Relaxed structures: P63/mmc CuS(0001) on Pmmn Cu3Ge(001)

7 cells of CuS(0001) on 4 of Cu3Ge(001), with [1-100] along [110]; the film is strained by +3.0% and −1.5% in the plane and −0.3% along its normal. The learned potential PET-MAD placed the film on the substrate, for up to three pairs of terminations. DFT then relaxed up to 6 Å on each side of the interface, with the rest of the substrate held and the rest of the film rigid, and the same atoms of each slab alone.

The interface (114 Cu, 24 Ge and 42 S atoms), relaxed in r2SCAN+rVV10:
180
Lattice="4.1576 5.2182 0 -8.3152 10.4363 0 0 0 40.96" pbc="T T F"
Ge -2.079 5.219 6.702
Ge 2.078 5.219 6.702
Ge -6.237 10.437 6.702
Ge -2.079 10.437 6.702
Cu -2.079 2.61 6.799
Cu 2.078 2.61 6.799
Cu -6.237 7.828 6.799
Cu -2.079 7.828 6.799
Cu 0 1.285 7.383
Cu 0 3.938 7.385
Cu -4.157 6.503 7.383
Cu 0 6.503 7.383
Cu -4.158 9.156 7.385
Cu 0 9.156 7.385
Cu -4.157 11.721 7.383
Cu -4.158 14.374 7.385
Cu -2.079 3.937 8.934
Cu 2.078 3.937 8.934
Cu -2.079 6.503 8.934
Cu 2.078 6.503 8.934
Cu -6.237 9.155 8.934
Cu -2.079 9.155 8.934
Cu -6.237 11.721 8.934
Cu -2.079 11.721 8.934
Cu -0.002 0.004 9.637
Ge 0.001 2.612 9.594
Cu -4.159 5.222 9.637
Cu -0.002 5.222 9.637
Ge -4.156 7.83 9.594
Ge 0.001 7.83 9.594
Cu -4.159 10.44 9.637
Ge -4.156 13.048 9.594
Cu -2.078 2.609 11.112
Cu 2.079 2.609 11.112
Cu -6.236 7.827 11.112
Cu -2.078 7.827 11.112
Ge -2.078 5.217 11.192
Ge 2.08 5.217 11.192
Ge -6.236 10.435 11.192
Ge -2.078 10.435 11.192
Cu 0 1.298 11.867
Cu 0 3.92 11.867
Cu -4.158 6.516 11.867
Cu 0 6.516 11.867
Cu -4.158 9.138 11.867
Cu 0 9.138 11.867
Cu -4.158 11.734 11.867
Cu -4.158 14.356 11.867
Cu -2.079 3.907 13.344
Cu 2.079 3.907 13.344
Cu -2.079 6.529 13.344
Cu 2.079 6.529 13.344
Cu -6.236 9.125 13.344
Cu -2.079 9.125 13.344
Cu -6.236 11.747 13.344
Cu -2.079 11.747 13.344
Ge 0.003 2.612 14.034
Ge -4.155 7.824 14.046
Ge -0.006 7.831 14.047
Ge -4.153 13.041 14.037
Cu 0.002 5.225 14.073
Cu -8.312 10.434 14.06
Cu -4.147 10.429 14.083
Cu -0.011 10.435 14.085
Ge -2.083 5.199 15.633
Ge 2.088 5.221 15.639
Cu -6.208 7.844 15.616
Cu -2.101 7.811 15.648
Cu 2.068 7.826 15.636
Ge -6.212 10.444 15.631
Cu -6.216 13.058 15.613
Ge -2.09 10.434 15.683
Cu 0.008 1.295 16.256
Cu 0.008 3.936 16.278
Cu -4.155 6.492 16.32
Cu -0.008 6.506 16.307
Cu -0.028 9.135 16.325
Cu -4.135 11.75 16.309
Cu -4.11 14.367 16.272
Cu -4.166 9.158 16.357
Cu -6.178 11.763 17.845
Cu -2.096 3.852 17.878
Cu 2.112 3.955 17.864
Cu -2.092 6.439 17.898
Cu 2.067 6.494 17.899
Cu -2.112 9.093 17.907
Cu -2.064 11.781 17.861
Cu -6.184 9.175 17.962
Ge 0.068 2.589 18.334
Ge -4.159 7.762 18.449
Ge -0.028 7.828 18.429
Ge -4.153 13.135 18.422
Cu -0.026 5.145 18.517
Cu -8.245 10.487 18.484
Cu -0.052 10.398 18.605
Cu -4.126 10.52 18.596
Cu -2.177 5.007 20.06
Cu -6.144 10.856 20.19
Cu 2.875 4.253 20.33
Cu -3.127 8.882 20.316
Cu -2.627 12.462 20.267
Cu 0.024 6.62 20.512
Cu -0.711 2.889 20.566
S -1.694 10.501 20.927
S 0.062 0.788 21.048
S 0.761 4.566 21.141
S -5.328 8.942 21.107
S -4.781 12.626 21.147
S -2.17 6.934 21.181
S 1.314 8.354 21.22
S -1.665 10.525 23.094
S 0.113 0.781 23.208
S -5.267 9.007 23.227
S 0.743 4.575 23.284
S -2.253 6.833 23.281
S 1.334 8.329 23.324
S -4.676 12.701 23.26
Cu 1.456 2.499 23.904
Cu -1.426 4.825 23.924
Cu 2.134 6.276 23.917
Cu -4.465 6.969 23.88
Cu -0.872 8.569 23.915
Cu -3.812 10.676 23.868
Cu -3.285 14.408 23.891
S 1.5 2.434 26.228
Cu -0.679 2.633 26.228
Cu 2.885 4.124 26.228
S -1.469 4.67 26.228
Cu -3.648 4.869 26.228
S 2.094 6.161 26.228
Cu -0.085 6.36 26.228
S -4.439 6.906 26.228
S -0.876 8.397 26.228
Cu -3.054 8.596 26.228
S -3.845 10.634 26.228
Cu -6.024 10.833 26.228
Cu -2.46 12.324 26.228
S -3.251 14.361 26.228
Cu 1.5 2.408 28.549
Cu -1.47 4.644 28.549
Cu 2.093 6.135 28.549
Cu -4.44 6.881 28.549
Cu -0.876 8.372 28.549
Cu -3.846 10.608 28.549
Cu -3.252 14.335 28.549
S 0.114 0.707 29.232
S 0.708 4.434 29.232
S -2.262 6.671 29.232
S 1.302 8.162 29.232
S -5.231 8.907 29.232
S -1.668 10.398 29.232
S -4.638 12.634 29.232
S 0.115 0.708 31.332
S 0.709 4.435 31.332
S -2.261 6.671 31.332
S 1.303 8.162 31.332
S -5.231 8.908 31.332
S -1.667 10.399 31.332
S -4.637 12.635 31.332
Cu -0.674 2.739 32.062
Cu 2.89 4.23 32.062
Cu -3.644 4.975 32.062
Cu -0.08 6.466 32.062
Cu -3.05 8.703 32.062
Cu -6.02 10.939 32.062
Cu -2.456 12.43 32.062
Cu 1.489 2.535 34.339
S -0.689 2.736 34.335
S 2.875 4.227 34.335
Cu -1.481 4.771 34.339
S -3.658 4.972 34.335
Cu 2.083 6.262 34.339
S -0.095 6.463 34.335
Cu -4.45 7.008 34.339
Cu -0.887 8.499 34.339
S -3.064 8.699 34.335
Cu -3.857 10.735 34.339
S -6.034 10.936 34.335
S -2.471 12.427 34.335
Cu -3.263 14.462 34.339

The strained slab of P63/mmc CuS(0001) alone (42 Cu and 42 S atoms), relaxed in r2SCAN+rVV10:
84
Lattice="4.1576 5.2182 0 -8.3152 10.4363 0 0 0 26.88" pbc="T T F"
Cu -0.758 2.791 6.699
Cu 2.805 4.282 6.7
Cu -3.728 5.027 6.7
Cu -0.164 6.518 6.699
Cu -3.134 8.755 6.7
Cu -6.104 10.991 6.699
Cu -2.54 12.482 6.7
S 0.035 0.752 6.887
S 0.628 4.479 6.887
S -2.341 6.715 6.886
S 1.223 8.206 6.886
S -5.311 8.952 6.887
S -1.747 10.442 6.888
S -4.717 12.679 6.886
S 0.019 0.757 9.059
S 0.614 4.484 9.059
S -2.356 6.72 9.058
S 1.207 8.211 9.058
S -5.326 8.957 9.059
S -1.762 10.448 9.059
S -4.732 12.684 9.058
Cu 1.402 2.452 9.772
Cu -1.568 4.689 9.772
Cu 1.996 6.18 9.772
Cu -4.538 6.925 9.772
Cu -0.974 8.414 9.772
Cu -3.944 10.652 9.772
Cu -3.35 14.379 9.772
S 1.504 2.418 12.058
Cu -0.675 2.617 12.058
Cu 2.889 4.108 12.058
S -1.466 4.655 12.058
Cu -3.645 4.854 12.058
S 2.098 6.145 12.058
Cu -0.081 6.345 12.058
S -4.436 6.891 12.058
S -0.872 8.382 12.058
Cu -3.051 8.581 12.058
S -3.842 10.618 12.058
Cu -6.021 10.817 12.058
Cu -2.457 12.308 12.058
S -3.248 14.345 12.058
Cu 1.503 2.393 14.379
Cu -1.467 4.629 14.379
Cu 2.097 6.12 14.379
Cu -4.436 6.865 14.379
Cu -0.873 8.356 14.379
Cu -3.842 10.592 14.379
Cu -3.248 14.32 14.379
S 0.117 0.692 15.062
S 0.711 4.419 15.062
S -2.258 6.655 15.062
S 1.305 8.146 15.062
S -5.228 8.892 15.062
S -1.664 10.383 15.062
S -4.634 12.619 15.062
S 0.118 0.692 17.162
S 0.712 4.42 17.162
S -2.257 6.656 17.162
S 1.306 8.147 17.162
S -5.227 8.892 17.162
S -1.664 10.383 17.162
S -4.633 12.62 17.162
Cu -0.671 2.724 17.892
Cu 2.893 4.214 17.892
Cu -3.64 4.96 17.892
Cu -0.077 6.451 17.892
Cu -3.046 8.687 17.892
Cu -6.016 10.924 17.892
Cu -2.452 12.414 17.892
Cu 1.492 2.52 20.169
S -0.685 2.72 20.165
S 2.878 4.211 20.165
Cu -1.477 4.756 20.169
S -3.655 4.957 20.165
Cu 2.086 6.247 20.169
S -0.091 6.448 20.165
Cu -4.447 6.992 20.169
Cu -0.883 8.483 20.169
S -3.061 8.684 20.165
Cu -3.853 10.72 20.169
S -6.031 10.92 20.165
S -2.467 12.411 20.165
Cu -3.259 14.447 20.169

The interface (114 Cu, 24 Ge and 42 S atoms), relaxed in r2SCAN+rVV10:
180
Lattice="4.1576 5.2182 0 -8.3152 10.4363 0 0 0 40.96" pbc="T T F"
Cu -2.08 3.91 6.786
Cu 2.078 3.91 6.786
Cu -2.079 6.526 6.787
Cu 2.078 6.526 6.787
Cu -6.237 9.129 6.786
Cu -2.08 9.129 6.786
Cu -6.237 11.744 6.787
Cu -2.079 11.744 6.787
Ge -0.001 2.611 7.14
Ge -4.158 7.829 7.14
Ge -0.001 7.829 7.14
Ge -4.158 13.047 7.14
Cu 0.001 0.002 7.301
Cu -4.157 5.22 7.301
Cu 0.001 5.22 7.301
Cu -4.157 10.438 7.301
Cu 2.076 2.609 8.937
Ge -2.079 5.218 8.928
Ge 2.078 5.218 8.928
Cu -2.081 7.828 8.937
Cu 2.076 7.828 8.937
Ge -6.237 10.436 8.928
Ge -2.079 10.436 8.928
Cu -2.081 13.046 8.937
Cu -0.002 1.315 9.551
Cu -0.004 3.904 9.55
Cu -4.16 6.533 9.551
Cu -0.002 6.533 9.551
Cu -4.161 9.122 9.55
Cu -0.004 9.122 9.55
Cu -4.16 11.751 9.551
Cu -4.161 14.34 9.55
Cu -2.081 3.916 11.098
Cu 2.077 3.916 11.098
Cu -2.08 6.521 11.099
Cu 2.078 6.521 11.099
Cu -6.238 9.134 11.098
Cu -2.081 9.134 11.098
Cu -6.237 11.739 11.099
Cu -2.08 11.739 11.099
Cu 0 0 11.809
Ge 0 2.609 11.767
Cu -4.158 5.218 11.809
Cu 0 5.218 11.809
Ge -4.158 7.827 11.767
Ge 0 7.827 11.767
Cu -4.158 10.436 11.809
Ge -4.158 13.045 11.767
Cu -2.079 2.609 13.294
Cu 2.079 2.609 13.294
Ge -2.079 5.218 13.336
Ge 2.079 5.218 13.336
Cu -6.236 7.827 13.294
Cu -2.079 7.827 13.294
Ge -6.236 10.436 13.336
Ge -2.079 10.436 13.336
Cu 0.001 1.291 14.037
Cu 0.001 3.901 14.018
Cu -4.147 6.513 14.039
Cu -0.005 6.536 14.019
Cu -4.154 9.134 14.029
Cu 0 9.146 14.035
Cu -4.162 11.739 14.028
Cu -4.165 14.359 14.037
Cu -6.24 9.154 15.508
Cu -2.075 11.719 15.506
Cu -2.077 3.914 15.584
Cu 2.09 3.928 15.577
Cu -2.086 6.504 15.589
Cu 2.076 6.527 15.577
Cu -2.088 9.124 15.551
Cu -6.23 11.751 15.553
Cu 0.004 5.214 16.107
Ge 0.005 2.576 16.209
Ge -4.158 7.819 16.197
Ge -0.008 7.867 16.208
Cu -4.159 10.439 16.234
Ge -4.161 13.054 16.203
Cu -0.002 0.026 16.265
Cu 0.001 10.406 16.27
Cu -2.082 13.043 17.659
Cu -2.141 7.816 17.873
Cu 2.064 7.827 17.92
Ge -2.11 10.383 17.865
Ge -6.216 10.494 17.861
Cu -6.193 13.066 17.872
Ge -2.141 5.203 18.005
Ge 2.122 5.235 17.964
Cu 0.005 3.952 18.224
Cu -0.037 6.486 18.206
Cu -4.268 6.553 18.399
Cu -4.258 9.109 18.425
Cu -4.056 11.754 18.428
Cu -4.043 14.333 18.404
Cu 0.035 1.361 18.542
Cu -0.07 9.071 18.565
Cu -6.224 7.824 20.133
Cu -2.503 9.268 20.16
Cu -5.78 11.583 20.17
Cu 3.139 4.86 20.346
Cu -3.235 5.519 20.366
Cu -0.293 3.214 20.513
Cu 0.3 7.17 20.495
S -4.281 13.218 20.818
S -4.839 9.536 20.901
S 1.003 5.036 21.018
S -1.893 7.264 21.024
S -1.261 11.024 20.984
S 0.471 1.207 21.072
S -2.443 3.548 21.093
S -4.257 13.247 23.047
S 1.063 5.032 23.148
S -1.9 7.29 23.148
S -4.832 9.519 23.065
S -1.291 11.024 23.119
S 0.495 1.292 23.217
S -2.483 3.55 23.211
Cu 1.916 2.999 23.784
Cu -1.1 5.273 23.819
Cu 2.465 6.718 23.814
Cu -4.082 7.511 23.788
Cu -0.524 9.003 23.803
Cu -7.005 9.67 23.773
Cu -3.485 11.237 23.764
S 1.873 2.923 26.121
Cu -0.306 3.122 26.122
Cu 3.258 4.613 26.122
S -1.097 5.159 26.121
Cu -3.275 5.359 26.122
S 2.467 6.65 26.121
Cu 0.288 6.85 26.122
S -4.066 7.396 26.121
S -0.503 8.887 26.121
Cu -2.681 9.086 26.122
S -7.036 9.632 26.121
S -3.472 11.123 26.121
Cu -5.651 11.322 26.122
Cu -2.087 12.813 26.122
Cu 1.872 2.897 28.442
Cu -1.097 5.134 28.442
Cu 2.466 6.625 28.442
Cu -4.067 7.37 28.442
Cu -0.503 8.861 28.442
Cu -7.037 9.607 28.442
Cu -3.473 11.097 28.442
S 0.487 1.197 29.126
S -2.483 3.433 29.126
S 1.081 4.924 29.126
S -1.889 7.16 29.126
S -4.859 9.397 29.126
S -1.295 10.887 29.126
S -4.265 13.124 29.126
S 0.488 1.197 31.225
S -2.482 3.433 31.225
S 1.082 4.924 31.225
S -1.888 7.161 31.225
S -4.858 9.397 31.225
S -1.294 10.888 31.225
S -4.264 13.124 31.225
Cu -0.301 3.228 31.956
Cu 3.262 4.719 31.956
Cu -3.271 5.465 31.956
Cu 0.293 6.956 31.956
Cu -2.677 9.192 31.956
Cu -5.647 11.428 31.956
Cu -2.083 12.919 31.956
Cu 1.862 3.025 34.233
S -0.316 3.225 34.228
S 3.248 4.716 34.228
Cu -1.108 5.261 34.233
S -3.286 5.462 34.228
Cu 2.456 6.752 34.233
S 0.278 6.952 34.228
Cu -4.078 7.497 34.233
Cu -0.514 8.988 34.233
S -2.692 9.189 34.228
Cu -7.047 9.734 34.233
Cu -3.484 11.225 34.233
S -5.661 11.425 34.228
S -2.098 12.916 34.228

The interface (114 Cu, 24 Ge and 42 S atoms), relaxed in r2SCAN+rVV10:
180
Lattice="4.1576 5.2182 0 -8.3152 10.4363 0 0 0 40.32" pbc="T T F"
Cu -2.08 3.91 6.506
Cu 2.078 3.91 6.506
Cu -2.079 6.526 6.507
Cu 2.078 6.526 6.507
Cu -6.237 9.129 6.506
Cu -2.08 9.129 6.506
Cu -6.237 11.744 6.507
Cu -2.079 11.744 6.507
Ge -0.001 2.611 6.86
Ge -4.158 7.829 6.86
Ge -0.001 7.829 6.86
Ge -4.158 13.047 6.86
Cu 0.001 0.002 7.021
Cu -4.157 5.22 7.021
Cu 0.001 5.22 7.021
Cu -4.157 10.438 7.021
Ge -2.079 5.218 8.648
Ge 2.078 5.218 8.648
Ge -6.237 10.436 8.648
Ge -2.079 10.436 8.648
Cu 2.076 2.609 8.657
Cu -2.081 7.828 8.657
Cu 2.076 7.828 8.657
Cu -2.081 13.046 8.657
Cu -0.002 1.315 9.271
Cu -0.004 3.904 9.27
Cu -4.16 6.533 9.271
Cu -0.002 6.533 9.271
Cu -4.161 9.122 9.27
Cu -0.004 9.122 9.27
Cu -4.16 11.751 9.271
Cu -4.161 14.34 9.27
Cu -2.081 3.916 10.817
Cu 2.077 3.916 10.817
Cu -2.08 6.521 10.819
Cu 2.078 6.521 10.819
Cu -6.238 9.134 10.817
Cu -2.081 9.134 10.817
Cu -6.237 11.739 10.819
Cu -2.08 11.739 10.819
Cu 0 0 11.529
Ge 0 2.609 11.486
Cu -4.158 5.218 11.529
Cu 0 5.218 11.529
Ge -4.158 7.827 11.486
Ge 0 7.827 11.486
Cu -4.158 10.436 11.529
Ge -4.158 13.045 11.486
Cu -2.079 2.609 13.014
Cu 2.079 2.609 13.014
Cu -6.236 7.827 13.014
Cu -2.079 7.827 13.014
Ge -2.079 5.218 13.056
Ge 2.079 5.218 13.056
Ge -6.236 10.436 13.056
Ge -2.079 10.436 13.056
Cu 0.009 1.311 13.796
Cu -0.002 3.908 13.796
Cu -4.162 6.529 13.761
Cu 0.003 6.509 13.785
Cu -4.158 9.128 13.781
Cu 0.002 9.124 13.786
Cu -4.166 11.743 13.784
Cu -4.155 14.363 13.788
Cu -2.082 6.519 15.247
Cu 2.091 6.521 15.241
Cu -2.078 9.115 15.242
Cu -2.088 11.739 15.243
Cu -2.081 3.912 15.269
Cu 2.084 3.937 15.251
Cu -6.236 9.135 15.265
Cu -6.236 11.771 15.274
Cu -0.014 0.021 16.034
Cu -4.169 5.245 15.96
Cu 0.017 5.213 16.039
Ge -4.174 7.815 16.043
Ge -0.002 7.785 15.995
Cu -4.145 10.426 15.995
Ge -4.15 13.069 16.004
Ge 0.007 2.637 16.063
Cu 2.091 2.755 17.541
Ge -2.108 5.214 17.508
Cu -2.131 7.803 17.543
Cu 2.091 7.784 17.523
Ge -2.087 10.401 17.498
Ge -6.206 10.457 17.472
Cu -2.065 13.006 17.556
Ge 2.086 5.269 17.699
Cu 0.005 9.09 18.091
Cu -4.243 11.795 18.211
Cu 0.098 1.355 18.258
Cu -4.19 6.446 18.286
Cu -0.042 6.547 18.29
Cu -4.155 9.123 18.269
Cu -4.054 14.407 18.263
Cu -0.087 3.942 18.359
Cu -2.322 11.471 19.775
Cu -5.986 9.797 19.919
Cu -2.951 7.746 20.134
Cu -5.456 13.422 20.055
S -0.764 7.454 20.449
S -1.413 3.647 20.545
Cu 0.557 9.215 20.533
S -3.769 9.791 20.537
S -3.258 13.393 20.523
Cu -0.736 1.558 20.613
Cu -0.041 5.354 20.564
S -4.367 6.057 20.601
S -6.858 11.802 20.558
S 2.123 5.03 20.699
Cu -1.37 3.787 22.821
Cu -0.775 7.492 22.785
Cu -3.793 9.719 22.822
Cu -6.768 11.963 22.819
Cu -3.211 13.452 22.81
Cu 2.166 5.272 22.904
Cu -4.368 6 22.875
S 0.788 3.556 23.526
S -2.18 5.806 23.503
S 1.39 7.305 23.515
S -5.186 8.031 23.497
S -1.607 9.515 23.495
S -8.132 10.262 23.518
S -4.589 11.752 23.497
S 0.764 3.559 25.612
S -2.206 5.795 25.612
S 1.358 7.286 25.612
S -5.176 8.032 25.612
S -1.612 9.523 25.612
S -8.145 10.268 25.612
S -4.582 11.759 25.612
Cu -0.622 1.858 26.296
Cu -0.029 5.585 26.296
Cu -2.998 7.822 26.296
Cu 0.566 9.313 26.296
Cu -5.968 10.058 26.296
Cu -2.404 11.549 26.296
Cu -5.374 13.786 26.296
S -0.628 1.832 28.617
Cu -1.419 3.869 28.617
Cu 2.144 5.36 28.617
S -0.034 5.56 28.617
Cu -4.389 6.106 28.617
Cu -0.825 7.596 28.617
S -3.003 7.796 28.617
S 0.56 9.287 28.617
Cu -3.795 9.833 28.617
S -5.973 10.032 28.617
S -2.409 11.523 28.617
Cu -6.765 12.069 28.617
Cu -3.201 13.56 28.617
S -5.379 13.76 28.617
Cu -0.638 1.839 30.922
Cu -0.044 5.567 30.922
Cu -3.014 7.803 30.922
Cu 0.55 9.294 30.922
Cu -5.984 10.039 30.922
Cu -2.42 11.53 30.922
Cu -5.39 13.767 30.922
S 0.749 3.533 31.598
S -2.221 5.769 31.598
S 1.343 7.26 31.598
S -5.19 8.005 31.598
S -1.627 9.496 31.598
S -8.16 10.242 31.598
S -4.596 11.733 31.598
S 0.744 3.47 33.781
S -2.225 5.707 33.781
S 1.338 7.197 33.781
S -5.195 7.943 33.781
S -1.631 9.434 33.781
S -4.601 11.67 33.781
S -4.007 15.397 33.781
Cu -1.434 3.67 33.959
Cu 2.129 5.161 33.959
Cu -4.404 5.906 33.959
Cu -0.84 7.397 33.959
Cu -3.81 9.634 33.959
Cu -6.78 11.87 33.959
Cu -3.216 13.361 33.959

The strained slab of P63/mmc CuS(0001) alone (42 Cu and 42 S atoms), relaxed in r2SCAN+rVV10:
84
Lattice="4.1576 5.2182 0 -8.3152 10.4363 0 0 0 26.88" pbc="T T F"
Cu -0.617 1.726 6.724
S -1.412 3.76 6.693
S 2.152 5.251 6.693
Cu -0.023 5.453 6.723
S -4.381 5.996 6.693
S -0.818 7.487 6.693
Cu -2.993 7.689 6.723
Cu 0.571 9.18 6.723
S -3.787 9.724 6.693
Cu -5.963 9.926 6.724
Cu -2.399 11.417 6.723
S -6.757 11.96 6.693
S -3.193 13.451 6.693
Cu -5.369 13.653 6.724
Cu -1.402 3.791 8.967
Cu 2.161 5.281 8.967
Cu -4.372 6.027 8.967
Cu -0.808 7.518 8.967
Cu -3.778 9.754 8.967
Cu -6.748 11.991 8.967
Cu -3.184 13.481 8.967
S 0.776 3.576 9.724
S -2.193 5.812 9.724
S 1.37 7.303 9.724
S -5.163 8.048 9.724
S -1.6 9.539 9.724
S -8.133 10.285 9.724
S -4.569 11.776 9.724
S 0.773 3.58 11.819
S -2.197 5.816 11.819
S 1.367 7.307 11.819
S -5.166 8.053 11.819
S -1.603 9.543 11.819
S -8.136 10.289 11.819
S -4.572 11.78 11.819
Cu -0.613 1.879 12.503
Cu -0.019 5.606 12.503
Cu -2.989 7.843 12.503
Cu 0.575 9.334 12.503
Cu -5.959 10.079 12.503
Cu -2.395 11.57 12.503
Cu -5.365 13.806 12.503
S -0.618 1.853 14.824
Cu -1.41 3.89 14.825
Cu 2.154 5.381 14.825
S -0.024 5.58 14.824
Cu -4.38 6.126 14.825
Cu -0.816 7.617 14.825
S -2.994 7.817 14.824
S 0.57 9.308 14.824
Cu -3.786 9.854 14.825
S -5.964 10.053 14.824
S -2.4 11.544 14.824
Cu -6.755 12.09 14.825
Cu -3.192 13.581 14.825
S -5.37 13.78 14.824
Cu -0.629 1.86 17.13
Cu -0.035 5.587 17.13
Cu -3.005 7.824 17.13
Cu 0.559 9.315 17.13
Cu -5.974 10.06 17.13
Cu -2.411 11.551 17.13
Cu -5.381 13.787 17.13
S 0.758 3.553 17.805
S -2.211 5.79 17.805
S 1.352 7.281 17.805
S -5.181 8.026 17.805
S -1.617 9.517 17.805
S -8.151 10.262 17.805
S -4.587 11.753 17.805
S 0.754 3.491 19.989
S -2.216 5.727 19.989
S 1.348 7.218 19.989
S -5.186 7.964 19.989
S -1.622 9.454 19.989
S -4.592 11.691 19.989
S -3.998 15.418 19.989
Cu -1.425 3.691 20.167
Cu 2.139 5.182 20.167
Cu -4.395 5.927 20.167
Cu -0.831 7.418 20.167
Cu -3.801 9.654 20.167
Cu -6.77 11.891 20.167
Cu -3.207 13.382 20.167
